Relaxed structures from a DFT study of Mg on Al's site next to interstitial H in AlN (P63mc)

They can include metastable forms and reference structures, such as a clean host or a free molecule. Learned potentials proposed many of the starting structures, and made any amorphous part.

A periodic cell (Al149HMgN150, charge +1, net moment 1 μB), relaxed in HSE06:
301
Lattice="15.5237 0 0 -7.7618 13.4439 0 0 0 14.9044" pbc="T T T"
Al 0.001 1.794 0
Al 3.104 1.793 0.001
Al 6.209 1.787 0.005
Al 9.314 1.784 0.005
Al 12.42 1.79 0.002
Al -1.549 4.481 0
Al 1.551 4.482 0.001
Al 4.653 4.48 0.007
Al 7.763 4.468 0.018
Al 10.871 4.472 0.008
Al -3.095 7.176 0.002
Al 0 7.172 -0.001
Al 3.099 7.173 0.005
Al 6.198 7.179 0.018
Al 9.318 7.173 0.01
Al -4.648 9.866 0.002
Al 1.549 9.86 0
Al 4.649 9.865 0.005
Al 7.755 9.869 0.008
Al -3.104 12.549 -0.001
Al -0.001 12.546 0
Al 3.102 12.547 0.001
Al -6.209 12.552 0
Al 6.207 12.551 0.002
N 0 1.794 1.896
N 3.105 1.794 1.897
N 6.209 1.792 1.899
N 9.313 1.791 1.899
N 12.418 1.793 1.897
N -1.552 4.482 1.896
N 1.552 4.482 1.897
N 4.656 4.482 1.9
N 7.762 4.485 1.911
N 10.868 4.483 1.901
N -3.107 7.17 1.897
N -0.001 7.171 1.896
N 3.104 7.172 1.899
N 6.211 7.17 1.911
N 9.314 7.171 1.903
N -4.659 9.859 1.897
N -1.554 9.859 1.895
N 1.551 9.859 1.896
N 4.654 9.86 1.899
N 7.763 9.86 1.901
N -6.21 12.549 1.896
N -3.105 12.548 1.896
N -0.001 12.547 1.896
N 3.103 12.548 1.897
N 6.208 12.548 1.897
Al 1.552 0.898 2.484
Al 4.655 0.895 2.483
Al 7.761 0.893 2.484
Al 10.868 0.894 2.484
Al 13.972 0.898 2.483
Al 0 3.585 2.484
Al 3.102 3.584 2.485
Al 6.204 3.581 2.485
Al 9.319 3.58 2.484
Al 12.424 3.583 2.484
Al -1.551 6.273 2.483
Al 1.549 6.274 2.483
Al 4.65 6.272 2.485
Al 7.765 6.276 2.499
Al 10.87 6.274 2.489
Al -3.104 8.964 2.483
Al -0.002 8.963 2.483
Al 3.101 8.965 2.485
Al 6.206 8.971 2.484
Al 9.315 8.966 2.489
Al -4.658 11.655 2.483
Al -1.553 11.651 2.483
Al 1.551 11.651 2.483
Al 4.655 11.654 2.484
Al 7.762 11.658 2.484
N 1.552 0.897 4.381
N 4.655 0.895 4.38
N 7.761 0.895 4.381
N 10.867 0.895 4.38
N 13.972 0.897 4.379
N 0 3.586 4.381
N 3.104 3.586 4.383
N 6.205 3.581 4.381
N 9.318 3.58 4.378
N 12.421 3.584 4.379
N -1.553 6.273 4.379
N 1.55 6.274 4.38
N 4.651 6.273 4.381
N 7.766 6.277 4.408
N 10.868 6.274 4.387
N -3.106 8.963 4.38
N -0.002 8.963 4.38
N 3.102 8.964 4.381
N 6.207 8.97 4.378
N 9.314 8.965 4.387
N -4.658 11.653 4.379
N -1.554 11.651 4.38
N 1.551 11.651 4.38
N 4.656 11.654 4.38
N 7.762 11.655 4.379
Al 7.763 4.464 4.948
Al 6.194 7.181 4.948
Al 0 1.793 4.966
Al 3.103 1.792 4.966
Al 6.207 1.785 4.962
Al 9.316 1.786 4.965
Al 12.42 1.791 4.965
Al -1.551 4.481 4.967
Al 1.55 4.482 4.966
Al 4.653 4.48 4.965
Al 10.871 4.476 4.963
Al -3.099 7.172 4.967
Al -0.002 7.171 4.965
Al 3.096 7.173 4.962
Al 9.33 7.18 4.972
Al -4.653 9.865 4.967
Al -1.553 9.859 4.967
Al 1.548 9.86 4.966
Al 4.651 9.865 4.965
Al 7.759 9.866 4.963
Al -3.105 12.547 4.965
Al -0.002 12.545 4.966
Al 3.102 12.547 4.965
Al -6.21 12.55 4.967
Al 6.208 12.551 4.965
N 7.763 4.466 6.849
N 6.196 7.179 6.849
N 0 1.793 6.864
N 3.105 1.794 6.864
N 6.209 1.784 6.862
N 9.313 1.787 6.865
N 12.419 1.789 6.861
N -1.552 4.481 6.865
N 1.553 4.482 6.864
N 4.66 4.484 6.869
N 10.868 4.471 6.859
N -3.098 7.172 6.862
N -0.001 7.171 6.862
N 3.096 7.175 6.862
N 9.329 7.18 6.899
N -4.653 9.865 6.862
N -1.554 9.859 6.865
N 1.549 9.86 6.864
N 4.652 9.862 6.865
N 7.753 9.867 6.859
N -6.21 12.549 6.865
N -3.105 12.548 6.862
N -0.002 12.545 6.864
N 3.101 12.546 6.863
N 6.206 12.551 6.861
Al 7.763 6.275 7.297
Al 1.551 0.898 7.45
Al 4.653 0.892 7.448
Al 7.762 0.889 7.448
Al 10.869 0.892 7.447
Al 13.972 0.898 7.448
Al 0.001 3.584 7.45
Al 3.101 3.584 7.449
Al 6.205 3.565 7.433
Al 9.322 3.575 7.442
Al 12.426 3.577 7.45
Al 1.546 6.274 7.448
Al 4.637 6.281 7.433
Al -0.003 8.963 7.45
Al 3.098 8.968 7.448
Al 6.204 8.975 7.442
Al -1.554 11.65 7.45
Al 1.55 11.651 7.449
Al 4.654 11.657 7.447
Al 7.757 11.663 7.45
Al -1.547 6.273 7.453
Al 10.897 6.255 7.457
Al -3.105 8.963 7.452
Al 9.313 9 7.457
Al -4.656 11.658 7.453
H 6.683 5.654 8.964
N 1.553 0.902 9.348
N 4.654 0.896 9.346
N 7.761 0.895 9.349
N 10.872 0.889 9.347
N 13.974 0.899 9.346
N 0.004 3.584 9.348
N 3.103 3.585 9.349
N 6.206 3.576 9.348
N 9.332 3.566 9.349
N 12.438 3.56 9.347
N 7.536 6.145 9.261
N 10.948 6.2 9.338
N -1.537 6.272 9.35
N 1.55 6.272 9.346
N 4.647 6.277 9.348
N -0.002 8.963 9.348
N 3.103 8.964 9.349
N 6.201 8.989 9.349
N 9.291 9.071 9.338
N -4.652 11.667 9.35
N -1.554 11.651 9.348
N 1.55 11.651 9.348
N 4.653 11.66 9.347
N 7.749 11.682 9.347
N -3.112 8.959 9.352
Mg 9.267 7.144 9.787
Al 0 1.794 9.933
Al 3.102 1.791 9.934
Al 6.201 1.773 9.933
Al 9.325 1.767 9.936
Al 12.426 1.781 9.936
Al -1.547 4.478 9.931
Al 1.549 4.481 9.934
Al 4.639 4.472 9.946
Al 10.901 4.453 9.936
Al -3.095 7.16 9.93
Al 0.002 7.172 9.934
Al 3.083 7.174 9.933
Al -4.661 9.874 9.93
Al -1.557 9.857 9.933
Al 1.546 9.861 9.934
Al 4.639 9.883 9.936
Al 7.754 9.904 9.936
Al -3.103 12.55 9.934
Al -0.002 12.542 9.934
Al 3.1 12.546 9.935
Al -6.21 12.556 9.931
Al 6.202 12.561 9.936
Al 7.788 4.349 9.988
Al 6.108 7.261 9.988
N 0 1.793 11.833
N 3.107 1.795 11.832
N 6.21 1.792 11.831
N 9.314 1.79 11.834
N 12.419 1.786 11.835
N -1.551 4.481 11.833
N 1.554 4.483 11.832
N 4.66 4.484 11.839
N 7.765 4.469 11.849
N 10.872 4.465 11.839
N -3.097 7.17 11.833
N 0.004 7.172 11.833
N 3.103 7.172 11.831
N 6.2 7.181 11.849
N -4.654 9.867 11.833
N -1.553 9.859 11.832
N 1.551 9.86 11.832
N 4.654 9.861 11.834
N 7.75 9.873 11.838
N -0.001 12.547 11.832
N 3.101 12.547 11.833
N -6.21 12.55 11.833
N -3.102 12.551 11.833
N 6.203 12.552 11.835
N 9.306 7.166 12.012
Al 1.552 0.9 12.419
Al 4.655 0.895 12.421
Al 7.761 0.891 12.421
Al 10.869 0.891 12.423
Al 13.973 0.898 12.422
Al 0.002 3.584 12.419
Al 3.099 3.583 12.423
Al 6.196 3.569 12.435
Al 9.33 3.57 12.441
Al 12.432 3.572 12.423
Al 10.925 6.238 12.428
Al -1.541 6.272 12.418
Al 1.549 6.274 12.421
Al 4.636 6.272 12.435
Al -3.102 8.965 12.418
Al -0.001 8.964 12.419
Al 3.099 8.966 12.422
Al 6.203 8.985 12.441
Al 9.312 9.032 12.428
Al -4.654 11.663 12.418
Al -1.552 11.651 12.419
Al 1.55 11.651 12.42
Al 4.653 11.657 12.423
Al 7.756 11.67 12.423
Al 7.697 6.237 12.456
N 1.553 0.898 14.316
N 4.657 0.898 14.317
N 7.761 0.896 14.318
N 10.866 0.896 14.318
N 13.972 0.898 14.318
N 0.001 3.586 14.316
N 3.106 3.587 14.318
N 6.211 3.586 14.325
N 9.314 3.583 14.329
N 12.42 3.584 14.319
N -1.552 6.274 14.316
N 1.553 6.274 14.317
N 4.658 6.276 14.325
N 7.759 6.273 14.333
N 10.865 6.272 14.322
N -3.106 8.963 14.316
N -0.001 8.963 14.316
N 3.104 8.963 14.318
N 6.207 8.965 14.329
N 9.312 8.963 14.322
N -4.658 11.653 14.316
N -1.554 11.652 14.316
N 1.551 11.652 14.317
N 4.656 11.653 14.318
N 7.761 11.654 14.319
Al -1.551 9.861 14.903

A periodic cell (Al149HMgN150), relaxed in HSE06:
301
Lattice="15.5237 0 0 -7.7618 13.4439 0 0 0 14.9044" pbc="T T T"
Al 0 1.794 -0.001
Al 3.104 1.792 0.001
Al 6.208 1.788 0.005
Al 9.314 1.788 0.004
Al 12.42 1.792 0
Al 1.551 4.482 0.001
Al 4.654 4.48 0.008
Al 7.759 4.476 0.018
Al 10.872 4.481 0.005
Al 3.099 7.172 0.005
Al 6.203 7.172 0.018
Al 1.549 9.859 0
Al 4.653 9.862 0.004
Al 7.763 9.865 0.005
Al -0.002 12.546 0
Al 3.103 12.547 0.001
Al 6.209 12.55 0
N 0.001 1.794 1.897
N 3.105 1.794 1.899
N 6.209 1.79 1.901
N 9.314 1.788 1.899
N 12.419 1.791 1.897
N -1.551 4.481 1.895
N 1.553 4.482 1.899
N 4.655 4.481 1.903
N 7.761 4.478 1.914
N 10.869 4.478 1.901
N -3.102 7.172 1.896
N 0 7.171 1.895
N 3.102 7.172 1.901
N 6.205 7.172 1.914
N 9.314 7.17 1.895
N -4.655 9.862 1.896
N -1.551 9.86 1.893
N 1.551 9.86 1.897
N 4.653 9.862 1.899
N 7.759 9.863 1.901
N -3.104 12.549 1.895
N -0.001 12.547 1.897
N 3.103 12.548 1.898
N 6.208 12.549 1.897
N -6.209 12.55 1.895
Al 1.552 0.897 2.484
Al 4.655 0.894 2.484
Al 7.762 0.894 2.485
Al 10.868 0.895 2.484
Al 13.972 0.897 2.483
Al 0 3.586 2.484
Al 3.102 3.584 2.486
Al 6.206 3.581 2.486
Al 9.319 3.58 2.482
Al 12.423 3.584 2.482
Al -1.552 6.274 2.48
Al 1.549 6.275 2.484
Al 4.651 6.274 2.486
Al 7.766 6.277 2.485
Al 10.868 6.275 2.475
Al -3.104 8.964 2.478
Al -0.002 8.963 2.482
Al 3.102 8.965 2.485
Al 6.207 8.97 2.482
Al 9.316 8.965 2.475
Al -4.657 11.653 2.48
Al -1.553 11.651 2.482
Al 1.551 11.651 2.484
Al 4.656 11.654 2.484
Al 7.762 11.656 2.482
N 1.553 0.898 4.381
N 4.656 0.896 4.381
N 7.762 0.895 4.382
N 10.868 0.896 4.381
N 13.973 0.898 4.38
N 0.001 3.586 4.381
N 3.105 3.586 4.385
N 6.205 3.582 4.383
N 9.318 3.579 4.376
N 12.424 3.583 4.377
N -1.549 6.272 4.376
N 1.551 6.274 4.381
N 4.651 6.273 4.383
N 7.766 6.277 4.395
N 10.871 6.274 4.374
N -3.102 8.965 4.373
N 0 8.963 4.38
N 3.103 8.965 4.382
N 6.205 8.97 4.375
N 9.316 8.968 4.374
N -4.657 11.657 4.376
N -1.553 11.652 4.38
N 1.552 11.652 4.381
N 4.656 11.654 4.381
N 7.762 11.658 4.377
Al 7.766 4.469 4.946
Al 6.2 7.181 4.946
Al 0 1.793 4.967
Al 3.104 1.792 4.968
Al 6.209 1.787 4.965
Al 9.316 1.789 4.967
Al 12.421 1.793 4.966
Al -1.551 4.482 4.967
Al 1.551 4.482 4.968
Al 4.656 4.481 4.968
Al 10.871 4.479 4.958
Al -3.099 7.173 4.959
Al -0.002 7.171 4.966
Al 3.099 7.173 4.965
Al 9.332 7.181 4.958
Al -4.653 9.864 4.959
Al -1.553 9.859 4.967
Al 1.55 9.86 4.968
Al 4.655 9.864 4.967
Al 7.761 9.865 4.958
Al -6.209 12.549 4.967
Al -3.105 12.547 4.966
Al -0.001 12.546 4.968
Al 3.104 12.548 4.967
Al 6.21 12.55 4.966
N 7.766 4.472 6.845
N 10.869 4.47 6.848
N -3.093 7.175 6.849
N 6.203 7.179 6.845
N -4.648 9.868 6.849
N 7.753 9.868 6.848
N 0.001 1.794 6.865
N 3.107 1.795 6.866
N 6.211 1.787 6.864
N 9.314 1.789 6.866
N 12.42 1.79 6.862
N -1.551 4.482 6.864
N 1.555 4.483 6.866
N 4.662 4.485 6.871
N 0.002 7.172 6.863
N 3.099 7.175 6.864
N 9.335 7.183 6.869
N -1.551 9.86 6.864
N 1.551 9.86 6.866
N 4.654 9.862 6.866
N -6.209 12.55 6.864
N -3.103 12.55 6.863
N 0 12.547 6.866
N 3.103 12.547 6.864
N 6.207 12.551 6.862
Al 7.78 6.285 7.31
Al 10.87 0.895 7.449
Al 6.212 3.571 7.437
Al 9.324 3.582 7.443
Al 4.646 6.284 7.437
Al -3.107 8.962 7.449
Al 6.211 8.974 7.443
Al 4.657 11.656 7.449
Al 1.552 0.897 7.452
Al 4.655 0.893 7.451
Al 7.764 0.892 7.451
Al 13.972 0.898 7.451
Al 0 3.586 7.452
Al 3.104 3.586 7.452
Al 12.422 3.582 7.451
Al -1.551 6.276 7.453
Al 1.548 6.275 7.451
Al 10.896 6.261 7.454
Al -0.003 8.963 7.451
Al 3.102 8.968 7.451
Al 9.317 8.996 7.454
Al -1.554 11.65 7.451
Al -4.655 11.653 7.453
Al 1.551 11.652 7.451
Al 7.76 11.657 7.451
H 6.691 5.656 8.942
N 1.554 0.902 9.349
N 4.657 0.898 9.349
N 10.871 0.89 9.349
N 13.974 0.898 9.349
N 0.005 3.585 9.349
N 9.332 3.569 9.349
N 12.437 3.561 9.348
N 7.54 6.147 9.253
N 10.956 6.202 9.306
N -1.534 6.273 9.349
N 1.553 6.274 9.349
N -3.111 8.96 9.347
N -0.001 8.964 9.35
N 6.204 8.987 9.349
N 9.295 9.077 9.306
N -4.649 11.669 9.349
N -1.552 11.651 9.35
N 1.551 11.652 9.35
N 4.654 11.66 9.349
N 7.749 11.68 9.348
N 7.763 0.896 9.352
N 3.106 3.586 9.351
N 6.211 3.579 9.351
N 4.652 6.279 9.351
N 3.104 8.965 9.352
Al 0.001 1.794 9.935
Al 3.103 1.791 9.936
Al 6.204 1.779 9.938
Al 9.326 1.775 9.939
Al 12.425 1.785 9.939
Al -1.55 4.481 9.932
Al 1.55 4.482 9.936
Al 4.645 4.475 9.949
Al 10.899 4.474 9.935
Al -3.107 7.154 9.927
Al 0 7.172 9.937
Al 3.089 7.174 9.938
Mg 9.307 7.167 9.906
Al -4.672 9.866 9.927
Al -1.561 9.855 9.933
Al 1.547 9.86 9.937
Al 4.647 9.879 9.939
Al 7.771 9.892 9.935
Al -3.104 12.548 9.937
Al -0.002 12.543 9.937
Al 3.102 12.547 9.937
Al -6.209 12.551 9.932
Al 6.206 12.558 9.939
Al 7.794 4.37 9.997
Al 6.129 7.255 9.997
N 0 1.794 11.834
N 3.106 1.794 11.834
N 6.209 1.793 11.835
N 9.314 1.791 11.837
N 12.419 1.789 11.837
N -1.551 4.48 11.832
N 1.554 4.483 11.834
N 4.658 4.483 11.842
N 10.869 4.473 11.839
N -3.109 7.166 11.833
N 0 7.171 11.835
N 3.104 7.17 11.835
N -4.664 9.858 11.833
N -1.556 9.858 11.832
N 1.55 9.859 11.834
N 4.655 9.861 11.837
N 7.755 9.866 11.839
N -3.105 12.549 11.835
N -0.002 12.547 11.834
N 3.102 12.547 11.835
N -6.21 12.55 11.832
N 6.206 12.551 11.837
N 7.764 4.474 11.857
N 6.203 7.177 11.857
N 9.29 7.157 11.938
Al 1.552 0.896 12.419
Al 4.655 0.894 12.422
Al 7.761 0.894 12.422
Al 10.869 0.894 12.423
Al 13.972 0.898 12.422
Al -0.001 3.586 12.419
Al 3.101 3.584 12.425
Al 6.204 3.579 12.438
Al 9.329 3.58 12.44
Al 12.421 3.584 12.421
Al -1.558 6.275 12.416
Al 1.548 6.274 12.422
Al 4.648 6.273 12.438
Al 10.853 6.275 12.425
Al -3.113 8.958 12.413
Al -0.005 8.963 12.419
Al 3.102 8.965 12.422
Al 6.212 8.979 12.44
Al 9.308 8.951 12.425
Al -4.66 11.647 12.416
Al -1.555 11.649 12.419
Al 1.55 11.651 12.421
Al 4.656 11.655 12.423
Al 7.762 11.655 12.421
Al 7.763 6.275 12.461
N 1.553 0.898 14.317
N 4.656 0.897 14.319
N 7.761 0.896 14.319
N 10.866 0.895 14.32
N 13.972 0.897 14.319
N 0.001 3.585 14.317
N 3.104 3.586 14.321
N 6.206 3.582 14.329
N 9.314 3.583 14.332
N 12.421 3.582 14.32
N -1.551 6.273 14.316
N 1.552 6.274 14.319
N 4.652 6.274 14.329
N 10.874 6.266 14.332
N -3.107 8.962 14.315
N -0.001 8.963 14.317
N 3.103 8.963 14.319
N 6.207 8.964 14.332
N 9.311 8.974 14.332
N -4.658 11.654 14.316
N -1.553 11.652 14.317
N 1.551 11.652 14.318
N 4.655 11.653 14.32
N 7.76 11.656 14.32
N 7.743 6.264 14.352
Al -1.552 4.482 14.902
Al -3.104 7.17 14.902
Al -0.002 7.171 14.902
Al 9.314 7.171 14.888
Al -4.658 9.861 14.902
Al -1.555 9.858 14.9
Al -6.209 12.549 14.902
Al -3.106 12.547 14.902

A periodic cell (Al149HMgN150, charge -2), relaxed in HSE06:
301
Lattice="15.5237 0 0 -7.7618 13.4439 0 0 0 14.9044" pbc="T T T"
Al 0.001 1.792 0.004
Al 3.106 1.796 0.005
Al 6.219 1.766 0.001
Al 9.299 1.771 0.005
Al 12.418 1.795 0.005
Al -1.555 4.48 0.005
Al 1.554 4.48 0.004
Al 4.656 4.482 0.002
Al 7.761 4.477 0.004
Al 10.864 4.483 0.002
Al -3.094 7.193 0.005
Al 3.087 7.193 0.004
Al 6.204 7.173 0.003
Al 9.318 7.173 0.004
Al -4.629 9.863 0.001
Al 1.419 9.936 0.042
Al 4.628 9.862 0.004
Al 7.761 9.859 0.002
Al -6.212 12.545 0.005
Al 6.212 12.546 0.004
Al -1.435 9.913 0.052
Al 0.012 12.419 0.052
H -0.005 10.758 0.633
N -0.002 1.794 1.902
N 3.09 1.816 1.902
N 6.206 1.804 1.903
N 9.334 1.829 1.903
N 12.423 1.795 1.903
N -1.552 4.476 1.903
N 1.553 4.479 1.903
N 4.657 4.485 1.901
N 7.76 4.487 1.903
N 10.866 4.481 1.9
N -3.126 7.135 1.903
N 0.015 7.142 1.898
N 3.112 7.162 1.906
N 6.21 7.17 1.903
N 9.308 7.168 1.903
N -1.583 9.695 1.914
N -4.669 9.856 1.903
N 4.668 9.857 1.906
N 7.759 9.857 1.901
N -6.237 12.548 1.902
N 3.136 12.549 1.898
N 6.212 12.549 1.903
N -3.218 12.613 1.854
N 0.127 12.656 1.914
N 1.587 9.839 1.964
Al 1.554 0.895 2.481
Al 4.646 0.893 2.475
Al 7.78 0.921 2.489
Al 10.862 0.894 2.479
Al 13.971 0.895 2.484
Al 0.001 3.586 2.484
Al 3.104 3.591 2.487
Al 6.207 3.583 2.483
Al 9.318 3.595 2.486
Al 12.417 3.586 2.484
Al -1.553 6.279 2.479
Al 1.557 6.271 2.485
Al 4.658 6.273 2.485
Al 7.759 6.275 2.487
Al 10.859 6.266 2.486
Al -3.117 8.934 2.489
Al -0.007 8.952 2.49
Al 3.117 8.956 2.495
Al 6.211 8.962 2.485
Al 9.314 8.966 2.483
Mg -1.537 11.643 2.465
Al 4.662 11.649 2.485
Al 7.756 11.649 2.487
Al -4.66 11.663 2.475
Al 1.558 11.663 2.49
N 1.55 0.898 4.384
N 4.653 0.903 4.386
N 7.765 0.918 4.4
N 10.869 0.899 4.384
N 13.972 0.897 4.385
N 0 3.584 4.385
N 3.105 3.589 4.388
N 6.208 3.591 4.386
N 9.315 3.593 4.388
N 12.417 3.586 4.385
N -1.554 6.27 4.384
N 1.557 6.269 4.388
N 4.661 6.272 4.386
N 7.76 6.275 4.388
N 10.86 6.269 4.388
N -3.122 8.949 4.4
N 0.004 8.95 4.402
N 3.121 8.953 4.4
N 6.213 8.96 4.386
N 9.308 8.961 4.386
N 7.759 11.649 4.388
N -4.665 11.651 4.386
N 1.566 11.654 4.402
N 4.664 11.65 4.388
N -1.554 11.652 4.524
Al 0.001 1.792 4.967
Al 3.107 1.792 4.965
Al 6.207 1.792 4.965
Al 9.314 1.797 4.969
Al 12.418 1.793 4.965
Al -1.553 4.482 4.965
Al 1.553 4.481 4.969
Al 4.658 4.481 4.97
Al 7.76 4.481 4.97
Al 10.865 4.482 4.972
Al -3.109 7.168 4.969
Al 0 7.168 4.968
Al 3.107 7.167 4.971
Al 6.209 7.17 4.971
Al 9.313 7.171 4.97
Al -4.658 9.861 4.965
Al -1.557 9.861 4.964
Al 1.554 9.858 4.955
Al 4.661 9.858 4.971
Al 7.762 9.858 4.97
Al -6.208 12.546 4.965
Al -3.1 12.545 4.972
Al 3.107 12.548 4.968
Al 6.21 12.548 4.969
Al -0.004 12.55 4.964
N -0.002 1.793 6.866
N 3.099 1.798 6.866
N 6.206 1.798 6.868
N 9.32 1.801 6.868
N 12.422 1.795 6.865
N -1.553 4.478 6.865
N 1.551 4.478 6.867
N 4.657 4.483 6.87
N 7.761 4.483 6.871
N 10.866 4.481 6.871
N -3.109 7.161 6.868
N 0.001 7.159 6.868
N 3.107 7.165 6.869
N 6.209 7.17 6.872
N 9.312 7.17 6.871
N -1.556 9.837 6.877
N -4.664 9.859 6.868
N 1.556 9.857 6.863
N 4.663 9.859 6.869
N 7.76 9.858 6.87
N -6.217 12.55 6.866
N 6.211 12.55 6.867
N -3.127 12.56 6.881
N 0.017 12.561 6.877
N 3.115 12.552 6.868
Al 1.552 0.897 7.45
Al 7.764 0.9 7.446
Al 10.867 0.9 7.449
Al -1.555 6.272 7.449
Al -3.107 8.959 7.446
Al 0 8.959 7.441
Al 3.105 8.963 7.445
Al -1.553 11.651 7.403
Al 1.555 11.653 7.441
Al 4.654 0.901 7.45
Al 13.971 0.897 7.452
Al -0.001 3.585 7.452
Al 3.104 3.586 7.453
Al 6.209 3.584 7.455
Al 9.314 3.586 7.457
Al 12.419 3.585 7.453
Al 1.554 6.271 7.45
Al 4.656 6.274 7.458
Al 7.761 6.274 7.457
Al 10.865 6.273 7.457
Al 6.209 8.963 7.458
Al 9.314 8.964 7.455
Al -4.663 11.652 7.45
Al 4.66 11.651 7.45
Al 7.761 11.652 7.453
N 1.55 0.898 9.347
N 4.655 0.907 9.345
N 7.762 0.905 9.342
N 10.868 0.903 9.343
N 13.971 0.897 9.35
N -0.001 3.585 9.35
N -1.558 6.269 9.343
N 1.558 6.27 9.345
N -3.112 8.958 9.342
N 0.002 8.957 9.336
N 3.109 8.96 9.34
N -4.667 11.648 9.345
N 4.663 11.649 9.345
N -1.556 11.653 9.316
N 1.559 11.652 9.336
N 3.104 3.587 9.35
N 6.209 3.589 9.353
N 9.313 3.587 9.354
N 12.418 3.586 9.351
N 4.657 6.275 9.356
N 7.76 6.275 9.355
N 10.864 6.273 9.354
N 6.208 8.962 9.356
N 9.31 8.961 9.353
N 7.76 11.65 9.35
Al 0 1.793 9.938
Al 3.104 1.793 9.936
Al 6.212 1.791 9.938
Al 9.311 1.79 9.94
Al 12.417 1.793 9.939
Al -1.554 4.483 9.939
Al 1.552 4.482 9.938
Al 4.657 4.482 9.942
Al 7.761 4.481 9.943
Al 10.865 4.482 9.942
Al -3.104 7.174 9.94
Al -0.001 7.166 9.921
Al 3.102 7.175 9.942
Al 6.208 7.171 9.944
Al 9.314 7.171 9.943
Al -4.655 9.858 9.938
Al -1.554 9.864 9.913
Al 1.552 9.859 9.921
Al 4.651 9.858 9.942
Al 7.761 9.859 9.942
Al -6.21 12.548 9.936
Al -3.106 12.548 9.911
Al -0.005 12.546 9.913
Al 6.208 12.547 9.938
Al 3.108 12.551 9.921
N -0.001 1.793 11.835
N 3.099 1.797 11.829
N 6.212 1.792 11.83
N 9.312 1.79 11.834
N 12.42 1.795 11.834
N -1.554 4.479 11.834
N 1.552 4.479 11.833
N 4.657 4.483 11.839
N 7.761 4.482 11.838
N 10.865 4.482 11.838
N -0.002 7.149 11.802
N -3.103 7.173 11.834
N 3.101 7.177 11.839
N 6.208 7.171 11.84
N 9.313 7.171 11.838
N -4.656 9.857 11.83
N -1.552 9.862 11.8
N 1.551 9.86 11.802
N 4.649 9.858 11.839
N 7.76 9.858 11.839
N -0.003 12.546 11.8
N 6.211 12.549 11.833
N -6.216 12.55 11.829
N -3.121 12.557 11.797
N 3.122 12.56 11.802
Al 1.553 0.896 12.423
Al 4.656 0.895 12.414
Al 7.76 0.874 12.439
Al 10.865 0.894 12.423
Al 13.97 0.896 12.424
Al -0.001 3.586 12.424
Al 3.103 3.585 12.424
Al 6.209 3.578 12.429
Al 9.312 3.579 12.428
Al 12.418 3.586 12.426
Al -1.551 6.276 12.423
Al 1.548 6.276 12.422
Al 4.65 6.279 12.429
Al 7.761 6.274 12.428
Al 10.871 6.279 12.428
Al -3.087 8.975 12.439
Al -0.002 8.95 12.389
Al 3.08 8.977 12.45
Al 6.202 8.966 12.429
Al 9.32 8.966 12.429
Al -4.656 11.653 12.414
Al -1.567 11.66 12.405
Al 1.562 11.659 12.389
Al 4.653 11.654 12.422
Al 7.761 11.652 12.424
N 0.005 8.872 14.234
N 1.634 11.692 14.235
N 1.549 0.898 14.32
N 4.644 0.92 14.3
N 7.761 0.867 14.321
N 10.877 0.909 14.318
N 13.973 0.898 14.321
N -0.001 3.583 14.321
N 3.103 3.588 14.318
N 6.209 3.582 14.323
N 9.312 3.582 14.321
N 12.418 3.585 14.321
N -1.558 6.258 14.318
N 1.558 6.257 14.316
N 4.65 6.28 14.324
N 7.76 6.275 14.324
N 10.868 6.277 14.321
N -3.08 8.977 14.321
N 3.066 8.985 14.341
N 6.201 8.965 14.324
N 9.317 8.964 14.323
N -4.685 11.651 14.3
N -1.632 11.697 14.257
N 4.674 11.655 14.316
N 7.758 11.651 14.318
Al 0 7.157 14.898
Al -3.135 12.565 14.901
Al 3.116 12.554 14.898
